Relaxed structures: BaSnO3/KNbO3 on SrHfO3(001)

Each layer is strained to the substrate's lattice, and an alloy is one ordered cell. In a superlattice, the layers' middles were held while the interfaces relaxed.

A superlattice of the two layers (Ba11K13Nb13O72Sn11), relaxed in r2SCAN:
120
Lattice="5.78 0 0 0 5.78 0 0 0 48.6426" pbc="T T T"
Sn 0.006 0 0.013
O 1.483 1.477 0.087
O 4.305 1.481 0.088
O 1.483 4.303 0.087
O 4.305 4.299 0.088
O 0.003 0 2.083
Ba 2.891 0 2.089
Ba 0.003 2.89 2.089
O 2.889 2.89 2.066
Sn 0 0 4.164
O 1.445 1.446 4.159
O 4.335 1.445 4.156
Sn 2.891 2.89 4.161
O 1.445 4.334 4.159
O 4.335 4.335 4.156
Ba 2.89 0 6.244
O 5.778 0 6.239
Ba 0 2.89 6.244
O 2.892 2.89 6.238
Sn 0 0 8.319
O 1.445 1.445 8.318
O 4.335 1.445 8.32
Sn 2.89 2.89 8.319
O 1.445 4.335 8.318
O 4.335 4.335 8.32
O 0.001 0 10.399
Ba 2.89 0 10.399
Ba 0 2.89 10.399
O 2.889 2.89 10.399
Sn 0 0 12.479
O 1.445 1.445 12.48
O 4.335 1.445 12.478
Sn 2.89 2.89 12.479
O 1.445 4.335 12.48
O 4.335 4.335 12.478
Ba 2.89 0 14.559
O 5.779 0 14.559
Ba 0 2.89 14.559
O 2.891 2.89 14.559
Sn 5.778 0 16.642
O 1.444 1.444 16.637
O 4.333 1.444 16.638
Sn 2.888 2.89 16.642
O 1.444 4.336 16.637
O 4.332 4.336 16.638
Ba 2.887 0 18.742
O 5.778 0 18.721
O 2.886 2.89 18.722
Ba 5.777 2.89 18.715
Sn 5.776 0 20.799
O 1.417 1.468 20.799
O 4.347 1.462 20.799
Sn 2.882 2.89 20.8
O 1.417 4.312 20.799
O 4.347 4.318 20.799
K 2.84 0 22.787
Ba 5.731 2.89 22.776
O 0.023 0 22.922
O 2.915 2.89 22.921
Nb 5.605 0 24.865
O 4.379 1.433 24.867
O 1.462 1.483 24.867
Nb 2.718 2.89 24.867
O 1.462 4.297 24.867
O 4.379 4.347 24.867
O 0.045 0 26.848
O 2.939 2.89 26.848
K 2.788 0 26.851
K 5.683 2.89 26.871
Nb 5.583 0 28.826
O 4.364 1.413 28.827
O 1.475 1.477 28.826
Nb 2.694 2.89 28.826
O 1.475 4.303 28.826
O 4.364 4.367 28.827
O 0.029 0 30.805
K 2.839 0 30.832
O 2.918 2.89 30.805
K 5.729 2.89 30.833
Nb 0 0 32.788
O 1.445 1.445 32.788
O 4.335 1.445 32.788
Nb 2.89 2.89 32.788
O 1.445 4.335 32.788
O 4.335 4.335 32.788
O 0 0 34.769
K 2.89 0 34.769
K 0 2.89 34.769
O 2.89 2.89 34.769
Nb 0 0 36.751
O 1.445 1.445 36.751
O 4.335 1.445 36.751
Nb 2.89 2.89 36.751
O 1.445 4.335 36.751
O 4.335 4.335 36.751
O 0 0 38.733
K 2.89 0 38.733
K 0 2.89 38.733
O 2.89 2.89 38.733
Nb 5.597 0 40.732
O 4.375 1.421 40.718
O 1.488 1.472 40.719
Nb 2.71 2.89 40.713
O 1.488 4.308 40.719
O 4.375 4.359 40.718
O 0.005 0 42.697
K 2.893 0 42.701
K 0.007 2.89 42.701
O 2.899 2.89 42.701
Nb 0.198 0 44.704
O 1.423 1.423 44.677
O 4.302 1.477 44.68
Nb 3.079 2.89 44.662
O 4.302 4.303 44.68
O 1.423 4.357 44.677
O 5.755 0 46.627
K 2.954 0 46.676
K 0.058 2.89 46.673
O 2.872 2.89 46.684
Nb 2.896 2.89 48.631
